Relaxed structures: I4/m Ba2CaWO6(112) on Ia-3 La2O3(110)

2 cells of Ba2CaWO6(112) on 1 of La2O3(110), with [3-1-1] along [1-1-1]; the film is strained by −4.3% and −4.4% in the plane and +3.5% along its normal. The learned potential PET-MAD placed the film on the substrate, for up to three pairs of terminations. DFT then relaxed up to 6 Å on each side of the interface, with the rest of the substrate held and the rest of the film rigid, and the same atoms of each slab alone.

The interface (28 Ba, 14 Ca, 40 La, 144 O and 14 W atoms), relaxed in r2SCAN+rVV10:
240
Lattice="9.8162 0 0 -3.2721 9.2548 0 0 0 53.76" pbc="T T F"
O 0.89 4.561 6.821
La 4.711 0.272 6.878
O 4.1 2.507 6.89
O 7.115 6.402 7.022
La 1.665 2.4 7.109
La 4.948 6.988 7.083
O 2.652 7.501 7.101
La -1.365 4.477 7.268
O 2.568 0.045 7.433
O -0.659 2.122 7.359
La 1.816 5.771 8.598
O 4.325 5.663 8.805
O 5.628 8.332 8.765
O 5.627 0.937 8.851
La -1.796 7.83 8.888
La 4.753 3.272 8.985
O 2.262 3.368 9.129
O 7.13 3.611 9.08
O -0.551 5.779 9.082
La 8.031 1.32 9.196
O 2.236 6.903 10.745
O -0.788 9.168 10.68
La 4.723 7.082 10.777
O -0.532 2.456 10.903
La 4.898 0.006 10.982
La -1.616 4.638 10.983
O 7.094 6.813 11.033
La 1.826 2.185 11.193
O 4.312 2.358 11.192
O 7.343 0.053 11.275
La -1.45 7.966 12.734
O 7.095 3.458 12.805
O 4.314 5.945 12.819
O -0.551 5.642 12.894
La 8.367 1.421 12.962
O 2.231 3.675 13.03
La 1.822 6.048 12.962
O 0.895 0.901 13.12
O 0.895 8.362 13.105
La 4.722 3.602 13.191
La 7.994 4.759 14.738
O 4.167 9.246 14.666
O -2.488 7.166 14.755
O 4.056 2.019 14.876
La 1.636 2.314 14.966
La 4.908 6.941 14.966
O -0.784 2.609 15.056
O 2.488 6.716 15.177
La 1.822 9.123 15.194
O 5.649 4.636 15.266
La 8.367 1.025 16.741
O 2.377 3.726 16.812
O -0.895 5.52 16.827
O 1.041 0.953 16.902
La 4.722 3.207 16.97
La -1.823 7.834 16.97
O 0.551 8.241 17.038
O 5.993 1.169 17.127
O 5.503 7.937 17.112
La 1.45 5.916 17.198
La 1.45 2.446 18.745
O 5.76 4.558 18.673
O 8.775 2.271 18.763
O 2.721 7.071 18.884
La 4.908 0 18.973
La -1.636 4.627 18.973
O 3.823 2.184 19.063
La 5.095 6.809 19.202
O -2.231 6.984 19.184
O 0.784 4.697 19.274
O 6.04 1.019 20.675
La 8.308 1.38 20.938
La 5.169 3.389 20.926
O 0.684 8.069 20.865
O 0.969 1.387 20.983
O 4.166 5.627 21.019
La 1.787 5.917 20.965
O 7.778 3.748 21.12
La -1.765 8.253 21.17
O 5.55 8.295 21.193
La 4.928 0.079 22.632
O 4.089 2.21 22.692
O 7.369 6.744 22.847
O 2.403 4.498 22.869
La 5.079 6.636 22.999
O 5.834 4.47 23.143
O 6.832 1.759 23.156
La 1.778 2.248 23.152
O -0.774 9.244 23.238
La 8.145 4.333 23.281
O 0.139 6.094 23.262
O 3.144 7.858 23.856
O -0.333 2.463 24.23
La 7.951 0.659 24.634
La 1.954 5.859 24.591
La -1.364 7.618 24.648
La 4.883 3.145 24.68
O 6.191 8.08 25.361
O 2.59 2.662 25.694
O 4.285 5.355 25.655
O 5.738 0.995 26.029
O 7.111 3.26 26.014
O 0.748 7.738 26.048
O -0.932 5.575 26.092
Ba 0.041 3.162 26.86
O 8.193 0.983 27.018
O 1.526 5.449 27.049
Ba 3.303 7.756 27.233
Ca 3.27 4.215 27.345
Ba 6.463 5.521 27.278
Ba 3.421 0.802 27.404
W 6.624 2.039 27.41
W 0.052 6.564 27.441
Ca 6.559 8.903 27.443
O -1.418 7.773 27.565
O 5.079 3.057 27.738
O 6.032 0.761 28.722
O 7.612 2.944 28.718
O 1.054 7.537 28.737
O -0.588 5.474 28.817
O 0.749 1.033 29.02
O 3.967 5.66 29.046
O 5.557 7.803 29.042
O 2.334 3.189 29.118
O 3.176 0.847 30.142
O 6.434 5.492 30.091
W 1.659 1.981 30.401
Ca 8.224 4.272 30.414
W 4.924 6.583 30.414
Ca 1.696 8.907 30.421
Ba 8.235 0.821 30.492
Ba 4.933 3.111 30.458
Ba 1.671 5.426 30.499
Ba -1.593 7.751 30.45
O 0.172 3.061 30.776
O 3.462 7.709 30.757
O 1.013 0.779 31.786
O 2.609 2.92 31.799
O 4.285 5.407 31.786
O 5.881 7.547 31.799
O 5.685 0.963 32.117
O 7.29 3.104 32.124
O -0.859 5.59 32.117
O 0.745 7.731 32.124
O 8.098 0.825 33.245
O 1.554 5.452 33.245
Ba 3.33 0.789 33.513
W 6.603 1.943 33.488
Ba 0.058 3.099 33.465
Ca 3.33 4.257 33.488
Ba 6.602 5.417 33.513
W 0.058 6.571 33.488
Ba 3.33 7.726 33.465
Ca 6.602 8.884 33.488
O 5.109 3.06 33.724
O -1.435 7.688 33.724
O 5.92 0.778 34.852
O 7.516 2.919 34.865
O -0.624 5.406 34.852
O 0.972 7.546 34.865
O 0.776 0.962 35.184
O 2.381 3.103 35.191
O 4.048 5.589 35.184
O 5.653 7.731 35.191
O 3.189 0.824 36.312
O 6.461 5.452 36.312
Ba 4.965 3.098 36.532
Ba -1.579 7.725 36.532
Ba 8.238 0.788 36.579
W 1.694 1.942 36.555
Ca 8.238 4.256 36.554
Ba 1.694 5.416 36.579
W 4.966 6.57 36.555
Ca 1.694 8.883 36.554
O 0.2 3.06 36.791
O 3.472 7.687 36.791
O 1.011 0.778 37.919
O 2.607 2.918 37.932
O 4.283 5.405 37.919
O 5.88 7.545 37.932
O 5.684 0.961 38.25
O 7.289 3.102 38.257
O -0.86 5.588 38.25
O 0.744 7.73 38.257
O 8.097 0.824 39.378
O 1.553 5.451 39.378
Ba 3.329 0.787 39.646
W 6.601 1.942 39.621
Ba 0.056 3.097 39.598
Ca 3.329 4.255 39.621
Ba 6.601 5.415 39.646
W 0.057 6.569 39.621
Ba 3.329 7.725 39.598
Ca 6.601 8.882 39.621
O 5.108 3.059 39.857
O -1.437 7.686 39.857
O 5.919 0.777 40.985
O 7.515 2.917 40.998
O -0.625 5.404 40.985
O 0.971 7.545 40.998
O 0.775 0.96 41.317
O 2.38 3.101 41.324
O 4.047 5.587 41.317
O 5.652 7.729 41.324
O 3.198 0.816 42.394
O 6.47 5.443 42.394
Ba 8.185 0.821 42.748
W 1.71 1.925 42.657
Ba 5.034 3.041 42.698
Ca 8.244 4.245 42.682
Ba 1.641 5.449 42.748
W 4.982 6.553 42.657
Ba -1.51 7.668 42.698
Ca 1.699 8.873 42.682
O 0.217 3.041 42.932
O 3.49 7.669 42.932
O 1.059 0.755 44.068
O 2.627 2.859 44.094
O 4.331 5.383 44.068
O 5.899 7.486 44.094
O 5.721 0.938 44.35
O -0.823 5.566 44.35
O 7.282 3.083 44.356
O 0.738 7.71 44.356
O 8.152 0.8 45.533
O 1.608 5.428 45.533
Ba -0.085 3.186 45.571
Ca 3.36 4.217 45.593
Ba 3.187 7.814 45.571
Ca 6.633 8.844 45.593
Ba 3.525 0.632 45.717
Ba 6.797 5.259 45.717
W 6.615 1.917 45.946
W 0.071 6.544 45.946
O 5.079 3.039 46.034
O -1.465 7.666 46.034
O 5.891 0.656 47.005
O 7.587 2.99 47.014
O -0.653 5.283 47.005
O 1.043 7.617 47.014

The strained slab of I4/m Ba2CaWO6(112) alone (28 Ba, 14 Ca, 84 O and 14 W atoms), relaxed in r2SCAN+rVV10:
140
Lattice="9.8162 0 0 -3.2721 9.2548 0 0 0 34.56" pbc="T T F"
O 5.637 0.897 6.817
O 7.315 3.224 6.823
O -0.908 5.526 6.817
O 0.77 7.851 6.823
O 8.131 0.86 7.857
W 6.589 1.975 7.891
O 1.587 5.487 7.856
W 0.045 6.603 7.892
Ba -0.125 3.252 8.14
Ba 3.147 7.88 8.141
Ca 3.304 4.3 8.236
Ca 6.576 8.927 8.236
Ba 3.462 0.716 8.256
O 5.049 3.087 8.3
Ba 6.734 5.343 8.256
O -1.495 7.714 8.301
O 5.916 0.818 9.488
O 7.473 2.975 9.492
O -0.628 5.445 9.488
O 0.93 7.601 9.492
O 0.763 1.018 9.747
O 4.035 5.645 9.747
O 2.328 3.142 9.763
O 5.599 7.769 9.763
O 3.178 0.864 10.898
O 6.45 5.491 10.898
Ba 8.169 0.858 11.13
Ba 5.021 3.076 11.074
Ba 1.625 5.485 11.131
Ba -1.524 7.704 11.075
W 1.68 1.971 11.183
Ca 8.231 4.282 11.155
W 4.952 6.598 11.183
Ca 1.687 8.909 11.155
O 0.187 3.077 11.425
O 3.459 7.705 11.425
O 1.01 0.794 12.509
O 2.606 2.935 12.522
O 4.282 5.422 12.509
O 5.878 7.563 12.522
O 5.682 0.978 12.84
O 7.287 3.119 12.847
O -0.862 5.605 12.84
O 0.743 7.747 12.847
O 8.095 0.84 13.968
O 1.551 5.468 13.968
Ba 3.328 0.804 14.236
W 6.6 1.959 14.211
Ba 0.055 3.114 14.188
Ca 3.328 4.272 14.211
Ba 6.6 5.432 14.236
W 0.056 6.586 14.211
Ba 3.327 7.741 14.188
Ca 6.6 8.899 14.211
O 5.106 3.076 14.447
O -1.438 7.703 14.447
O 5.917 0.794 15.575
O 7.514 2.934 15.588
O -0.627 5.421 15.575
O 0.969 7.562 15.588
O 0.774 0.977 15.907
O 2.378 3.118 15.914
O 4.046 5.604 15.907
O 5.65 7.746 15.914
O 3.187 0.84 17.035
O 6.459 5.467 17.035
Ba 8.235 0.804 17.302
W 1.691 1.958 17.278
Ba 4.963 3.113 17.255
Ca 8.235 4.271 17.277
Ba 1.691 5.431 17.302
W 4.963 6.585 17.278
Ba -1.582 7.741 17.255
Ca 1.691 8.899 17.277
O 0.198 3.075 17.514
O 3.47 7.702 17.514
O 1.009 0.793 18.642
O 4.281 5.42 18.642
O 2.605 2.933 18.655
O 5.877 7.561 18.655
O 5.681 0.976 18.973
O 7.286 3.118 18.98
O -0.863 5.604 18.973
O 0.742 7.745 18.98
O 8.094 0.839 20.101
O 1.55 5.466 20.101
W 6.599 1.957 20.345
Ba 0.054 3.112 20.321
Ca 3.327 4.27 20.344
W 0.055 6.584 20.345
Ba 3.326 7.74 20.321
Ca 6.599 8.898 20.344
Ba 3.326 0.803 20.369
Ba 6.599 5.43 20.369
O 5.105 3.074 20.58
O -1.439 7.701 20.58
O 5.916 0.792 21.708
O 7.512 2.933 21.721
O -0.628 5.42 21.708
O 0.968 7.56 21.721
O 0.772 0.975 22.04
O 2.377 3.117 22.047
O 4.045 5.603 22.04
O 5.649 7.744 22.047
O 3.195 0.831 23.117
O 6.467 5.458 23.117
W 1.707 1.94 23.38
Ba 5.032 3.056 23.421
Ca 8.241 4.261 23.405
W 4.979 6.568 23.38
Ba -1.512 7.684 23.421
Ca 1.697 8.888 23.405
Ba 8.183 0.837 23.471
Ba 1.639 5.464 23.471
O 0.215 3.057 23.655
O 3.487 7.684 23.655
O 1.056 0.771 24.791
O 2.624 2.874 24.817
O 4.328 5.398 24.791
O 5.896 7.501 24.817
O 5.719 0.954 25.073
O 7.28 3.098 25.079
O -0.826 5.581 25.073
O 0.736 7.726 25.079
O 8.149 0.816 26.256
Ba -0.088 3.201 26.294
Ca 3.358 4.232 26.316
O 1.605 5.443 26.256
Ba 3.184 7.829 26.294
Ca 6.63 8.86 26.316
Ba 3.522 0.647 26.44
Ba 6.794 5.275 26.44
W 6.613 1.932 26.669
W 0.069 6.56 26.669
O 5.077 3.054 26.757
O -1.467 7.682 26.757
O 5.889 0.671 27.728
O 7.584 3.005 27.737
O -0.656 5.299 27.728
O 1.04 7.632 27.737

The interface (28 Ba, 14 Ca, 40 La, 144 O and 14 W atoms), relaxed in r2SCAN+rVV10:
240
Lattice="9.8162 0 0 -3.2721 9.2548 0 0 0 53.76" pbc="T T F"
La 1.867 5.608 6.707
O 5.573 0.933 6.757
O 5.866 8.563 6.803
La 4.71 3.201 6.946
O 4.21 5.542 6.889
La -1.835 7.83 6.914
O -0.43 5.976 6.997
La 7.859 1.274 7.109
O 2.182 3.456 7.11
O 6.941 3.511 7.204
O -0.828 9.176 8.422
La 4.751 7.072 8.505
O 2.235 6.875 8.587
O -0.577 2.401 8.732
La -1.573 4.601 8.727
O 7.155 6.83 8.828
La 1.604 9.248 8.778
La 1.767 2.192 9.04
O 7.274 0.117 9.075
O 4.268 2.349 9.059
O 4.337 5.976 10.64
La -1.453 7.955 10.618
O 7.106 3.474 10.651
La 8.341 1.429 10.816
O -0.543 5.659 10.761
La 1.822 6.041 10.817
O 2.224 3.686 10.889
O 0.886 0.883 10.968
La 4.739 3.617 11.025
O 0.866 8.359 10.953
O 4.167 9.246 12.497
La 7.994 4.759 12.569
O -2.488 7.166 12.587
O 4.056 2.019 12.708
La 1.636 2.314 12.797
La 4.908 6.941 12.797
O -0.784 2.609 12.887
O 2.488 6.716 13.008
La 1.822 9.123 13.026
O 5.649 4.636 13.098
La 8.367 1.025 14.573
O 2.377 3.726 14.644
O 1.041 0.953 14.733
O -0.895 5.52 14.659
La 4.722 3.207 14.801
La -1.823 7.834 14.801
O 5.503 7.937 14.944
O 0.551 8.241 14.869
O 5.993 1.169 14.959
La 1.45 5.916 15.03
O 5.76 4.558 16.505
O 8.775 2.271 16.594
La 1.45 2.446 16.577
O 2.721 7.071 16.715
La 4.908 0 16.805
La -1.636 4.627 16.805
O 3.823 2.184 16.895
La 5.095 6.809 17.033
O -2.231 6.984 17.016
O 0.784 4.697 17.105
La 5.095 3.339 18.58
O 5.993 1.014 18.741
O 1.041 1.318 18.666
O 0.551 8.085 18.651
La 8.367 1.421 18.809
La 1.822 6.048 18.809
O 5.503 8.302 18.877
O 7.439 3.735 18.951
O 4.167 5.529 18.966
La -1.823 8.23 19.037
La 4.692 0.132 20.559
O 4.024 2.543 20.589
O 0.993 4.617 20.571
O 7.354 6.757 20.795
La 4.915 6.934 20.798
O 2.527 7.229 20.818
O 8.971 2.046 20.902
La 1.609 2.308 20.943
La -1.384 4.591 20.907
O 2.355 0.007 21.361
O 5.621 0.968 22.51
O 7.068 3.839 22.488
La 1.833 5.69 22.601
O 4.333 5.578 22.714
La 4.865 3.25 22.826
La 7.986 1.3 22.878
O 5.684 8.315 22.942
O 2.518 3.319 23.006
La -1.77 7.829 23.031
O -0.55 5.881 23.075
O -0.155 2.695 23.524
O 2.409 7.556 23.862
La 4.654 6.943 24.548
La 8.2 4.242 24.555
La 5.003 0.239 24.656
O 6.658 2.343 24.728
La 1.68 2.224 24.834
O -0.785 9.161 25.058
O 6.868 6.295 25.332
O 3.909 2.42 25.861
O 0.808 4.19 26.113
O 4.086 8.799 26.094
O -0.558 1.871 26.249
O 2.803 6.406 26.32
O 8.184 4.178 27.112
O 1.662 8.779 27.076
Ba 0.102 6.59 27.158
Ba 6.541 2.001 27.289
Ca 3.26 0.87 27.426
W -0.069 3.163 27.511
Ca 6.553 5.541 27.476
W 3.245 7.782 27.505
Ba 6.5 8.954 27.48
Ba 3.226 4.263 27.601
O 1.514 2.119 27.786
O 4.862 6.828 27.844
O 0.575 4.443 28.798
O 3.846 9.057 28.813
O 8.864 2.259 28.921
O 2.284 6.906 28.901
O 5.776 4.144 29.102
O -2.22 6.578 29.121
O -0.728 8.757 29.111
O 4.241 1.951 29.177
O 6.644 8.875 30.195
O 3.366 4.268 30.274
Ca 8.145 0.858 30.519
Ba 1.606 2.018 30.53
W 4.893 3.162 30.508
Ca 1.591 5.501 30.516
Ba 4.874 6.651 30.544
W -1.635 7.794 30.494
Ba 8.149 4.338 30.58
Ba 1.613 8.964 30.569
O 6.393 2.09 30.837
O -0.16 6.708 30.867
O 3.953 2.215 31.886
O 5.549 4.356 31.873
O 7.225 6.843 31.886
O -0.995 8.983 31.873
O 9.088 2.031 32.212
O 0.877 4.173 32.205
O 2.544 6.659 32.212
O 4.149 8.8 32.205
O 8.28 4.31 33.333
O 1.736 8.937 33.333
Ca 3.231 0.879 33.576
Ba 6.504 2.036 33.553
W -0.041 3.192 33.576
Ba 3.231 4.346 33.6
Ca 6.503 5.506 33.576
Ba -0.04 6.664 33.553
W 3.231 7.819 33.576
Ba 6.503 8.973 33.6
O 1.453 2.075 33.812
O 4.725 6.702 33.812
O 0.642 4.357 34.94
O 3.914 8.984 34.94
O 8.862 2.216 34.953
O 2.317 6.844 34.953
O 4.181 2.032 35.279
O 5.785 4.173 35.272
O 7.453 6.66 35.279
O -0.759 8.801 35.272
O 3.372 4.311 36.4
O 6.644 8.938 36.4
Ca 8.14 0.879 36.642
Ba 1.596 2.037 36.62
W 4.868 3.193 36.643
Ca 1.596 5.507 36.642
Ba 4.869 6.665 36.62
W -1.676 7.82 36.643
Ba 8.14 4.347 36.667
Ba 1.596 8.974 36.667
O 6.362 2.076 36.878
O -0.183 6.703 36.878
O 3.954 2.217 38.02
O 5.55 4.358 38.007
O 7.226 6.844 38.02
O -0.994 8.985 38.007
O 9.089 2.033 38.345
O 0.878 4.174 38.338
O 2.545 6.66 38.345
O 4.15 8.802 38.338
O 8.281 4.312 39.466
O 1.737 8.939 39.466
Ca 3.232 0.88 39.709
Ba 6.505 2.038 39.686
W -0.04 3.193 39.709
Ba 3.232 4.348 39.733
Ca 6.504 5.508 39.709
Ba -0.039 6.666 39.686
W 3.232 7.821 39.709
Ba 6.505 8.975 39.733
O 1.454 2.076 39.945
O 4.726 6.704 39.945
O 8.863 2.218 41.086
O 0.643 4.358 41.073
O 2.319 6.845 41.086
O 3.915 8.986 41.073
O 4.182 2.034 41.412
O 5.787 4.175 41.405
O 7.454 6.661 41.412
O -0.757 8.803 41.405
O 3.364 4.32 42.482
O 6.636 8.947 42.482
W 4.852 3.21 42.745
W -1.692 7.837 42.745
Ca 8.134 0.89 42.77
Ba 1.527 2.094 42.785
Ba 8.192 4.314 42.836
Ca 1.59 5.517 42.77
Ba 4.799 6.722 42.785
Ba 1.648 8.941 42.836
O 6.344 2.094 43.02
O -0.2 6.721 43.02
O 3.935 2.276 44.181
O 5.503 4.38 44.155
O 7.207 6.904 44.181
O -1.041 9.007 44.155
O -0.721 2.052 44.444
O 0.841 4.197 44.438
O 2.551 6.68 44.444
O 4.113 8.824 44.438
O 8.226 4.335 45.621
O 1.682 8.962 45.621
Ca 3.201 0.918 45.681
Ba 6.647 1.949 45.659
Ca 6.473 5.546 45.681
Ba 0.103 6.576 45.659
Ba 3.037 4.503 45.805
Ba 6.309 9.131 45.805
W -0.054 3.218 46.033
W 3.218 7.846 46.033
O 1.482 2.096 46.122
O 4.754 6.724 46.122
O 8.791 2.146 47.101
O 0.67 4.479 47.093
O 2.247 6.773 47.101
O 3.942 9.107 47.093

The interface (28 Ba, 14 Ca, 40 La, 144 O and 14 W atoms), relaxed in r2SCAN+rVV10:
240
Lattice="9.8162 0 0 -3.2721 9.2548 0 0 0 56" pbc="T T F"
La 4.711 0.272 7.525
O 4.1 2.507 7.537
O 0.89 4.561 7.469
O 7.115 6.402 7.669
La 4.948 6.988 7.73
O 2.652 7.501 7.749
La 1.665 2.4 7.757
La -1.365 4.477 7.915
O -0.659 2.122 8.006
O 2.568 0.045 8.08
La 1.816 5.771 9.245
O 5.628 8.332 9.412
O 5.627 0.937 9.498
O 4.325 5.663 9.452
La -1.796 7.83 9.535
La 4.753 3.272 9.632
O 7.13 3.611 9.727
O -0.551 5.779 9.729
La 8.031 1.32 9.843
O 2.262 3.368 9.777
O -0.788 9.168 11.327
O 2.236 6.903 11.392
La 4.723 7.082 11.424
O -0.532 2.456 11.55
La 4.898 0.006 11.63
La -1.616 4.638 11.63
O 7.094 6.813 11.68
La 1.826 2.185 11.84
O 4.312 2.358 11.84
O 7.343 0.053 11.922
La -1.45 7.966 13.381
O 7.095 3.458 13.452
O -0.551 5.642 13.542
O 4.314 5.945 13.467
La 8.367 1.421 13.61
La 1.822 6.048 13.61
O 2.231 3.675 13.677
O 0.895 0.901 13.767
La 4.722 3.602 13.838
O 0.895 8.362 13.752
O 4.167 9.246 15.313
La 7.994 4.759 15.385
O -2.488 7.166 15.403
O 4.056 2.019 15.524
La 1.636 2.314 15.613
La 4.908 6.941 15.613
O -0.784 2.609 15.703
O 2.488 6.716 15.824
La 1.822 9.123 15.842
O 5.649 4.636 15.913
La 8.367 1.025 17.389
O 1.041 0.953 17.549
O 2.377 3.726 17.459
O -0.895 5.52 17.474
La 4.722 3.207 17.617
La -1.823 7.834 17.617
O 0.551 8.241 17.685
O 5.993 1.169 17.774
La 1.45 5.916 17.845
O 5.503 7.937 17.76
O 5.76 4.558 19.32
O 8.775 2.271 19.41
La 1.45 2.446 19.392
O 2.721 7.071 19.531
La 4.908 0 19.621
La -1.636 4.627 19.621
O 3.823 2.184 19.71
La 5.095 6.809 19.849
O -2.231 6.984 19.831
O 0.784 4.697 19.921
La 5.099 3.339 21.397
O 6.006 1.002 21.54
O 1.058 1.306 21.483
O 0.534 8.067 21.455
La 8.362 1.419 21.59
La 1.826 6.027 21.624
O 5.521 8.303 21.693
O 7.448 3.755 21.779
O 4.179 5.526 21.766
La -1.82 8.245 21.827
O 0.923 4.6 23.339
La 4.741 0.098 23.402
O 4.029 2.506 23.38
O 7.365 6.677 23.587
La 4.895 6.914 23.648
La 1.643 2.331 23.674
O 2.508 7.208 23.692
O 9.03 2.088 23.791
La -1.432 4.493 23.911
O 2.376 0.002 24.027
O 5.769 0.917 25.305
O 4.362 5.42 25.386
La 1.895 5.671 25.424
La -1.813 7.758 25.529
La 8.006 1.241 25.645
La 4.709 3.079 25.577
O 5.696 8.245 25.568
O 7.074 3.592 25.714
O -0.487 5.833 25.729
O 2.241 3.259 25.827
O -0.629 2.134 27.399
O 2.452 6.952 27.431
Ba 4.936 6.59 27.568
O -2.206 6.858 27.845
O 4.445 2.046 27.883
Ba -1.532 4.389 27.861
Ba 1.773 2.2 28.209
O 3.645 4.322 28.627
O -2.722 9.149 28.582
Ba 1.879 8.935 28.892
Ca 8.489 0.949 29.117
Ca 1.846 5.597 29.067
O 6.604 2.178 29.214
W 5.035 3.212 29.23
O -0.009 6.871 29.231
W -1.591 7.853 29.273
O 6.047 4.722 29.557
O 2.72 0.064 29.883
O 1.04 4.172 30.656
O 4.261 8.841 30.67
O -0.528 1.951 30.83
O 4.376 2.625 30.792
O 2.664 6.636 30.793
O -2.335 7.227 30.766
O 1.843 8.956 31.807
O -1.425 4.321 31.856
Ca 6.585 5.513 31.915
Ca 3.342 0.945 32.011
W 0.102 3.249 32.008
W 3.379 7.861 32.028
Ba 6.712 2.044 32.172
Ba 0.116 6.681 32.164
Ba 3.255 4.468 32.296
Ba 6.565 9.103 32.324
O 1.648 2.214 32.435
O 4.903 6.808 32.388
O 9.028 2.222 33.443
O 2.484 6.849 33.443
O 0.698 4.44 33.456
O 3.97 9.067 33.456
O 4.371 2.06 33.774
O 5.855 4.287 33.781
O -2.173 6.688 33.774
O -0.689 8.915 33.781
O 3.437 4.29 34.902
O -3.107 8.917 34.902
Ca 8.262 0.939 35.145
Ba 1.717 2.095 35.122
W 4.99 3.252 35.145
Ca 1.718 5.566 35.145
Ba 4.989 6.722 35.122
W -1.554 7.88 35.145
Ba -1.552 4.41 35.17
Ba 1.72 9.037 35.17
O 6.541 2.217 35.381
O -0.003 6.844 35.381
O 4.119 2.221 36.509
O 5.605 4.439 36.522
O 7.391 6.848 36.509
O -0.939 9.066 36.522
O -0.538 2.06 36.841
O 0.946 4.286 36.848
O 2.735 6.687 36.841
O 4.218 8.914 36.848
O -1.472 4.289 37.969
O 1.801 8.916 37.969
Ca 3.353 0.938 38.212
Ba 6.624 2.094 38.189
W 0.081 3.252 38.212
Ba 3.356 4.409 38.236
Ca 6.625 5.565 38.212
Ba 0.08 6.721 38.189
W 3.353 7.879 38.212
Ba -3.188 9.037 38.236
O 1.632 2.216 38.447
O 4.904 6.843 38.447
O 9.027 2.22 39.576
O 0.697 4.438 39.589
O 2.482 6.847 39.576
O 3.969 9.066 39.589
O 4.37 2.059 39.907
O 5.854 4.286 39.914
O -2.174 6.686 39.907
O -0.69 8.913 39.914
O 3.436 4.288 41.035
O -3.108 8.915 41.035
Ca 8.26 0.937 41.278
Ba 1.716 2.093 41.255
W 4.989 3.251 41.278
Ba -1.553 4.409 41.303
Ca 1.716 5.564 41.278
Ba 4.988 6.72 41.255
W -1.555 7.878 41.278
Ba 1.719 9.036 41.303
O 6.54 2.215 41.514
O -0.004 6.842 41.514
O 4.118 2.219 42.642
O 7.39 6.846 42.642
O 5.604 4.438 42.655
O -0.94 9.065 42.655
O -0.539 2.058 42.974
O 0.945 4.285 42.981
O 2.733 6.685 42.974
O 4.217 8.912 42.981
O -1.481 4.284 44.068
O 1.791 8.911 44.068
Ba 6.686 2.034 44.202
Ba 0.142 6.662 44.202
Ca 3.378 0.975 44.347
Ba 3.297 4.444 44.307
Ca 6.65 5.602 44.347
Ba 6.569 9.071 44.307
W 0.064 3.258 44.4
W 3.336 7.886 44.4
O 1.598 2.179 44.585
O 4.87 6.806 44.585
O 5.799 4.059 45.743
O 0.734 4.487 45.664
O -0.745 8.687 45.743
O 4.006 9.114 45.664
O 8.999 2.239 45.767
O 2.454 6.866 45.767
O 4.161 1.901 46.326
O 7.433 6.528 46.326
W 5.083 3.335 47.219
W -1.461 7.963 47.219
O 3.411 4.182 47.29
O 6.683 8.809 47.29
Ba 1.636 2.086 47.376
Ba 4.908 6.713 47.376
Ca 8.117 0.77 47.645
Ba 8.264 4.336 47.591
Ca 1.573 5.397 47.645
Ba 1.72 8.963 47.591
O 6.312 2.067 47.777
O -0.232 6.695 47.777
O 5.701 4.468 48.498
O -0.843 9.095 48.498
O 0.512 3.767 48.584
O 3.784 8.394 48.584
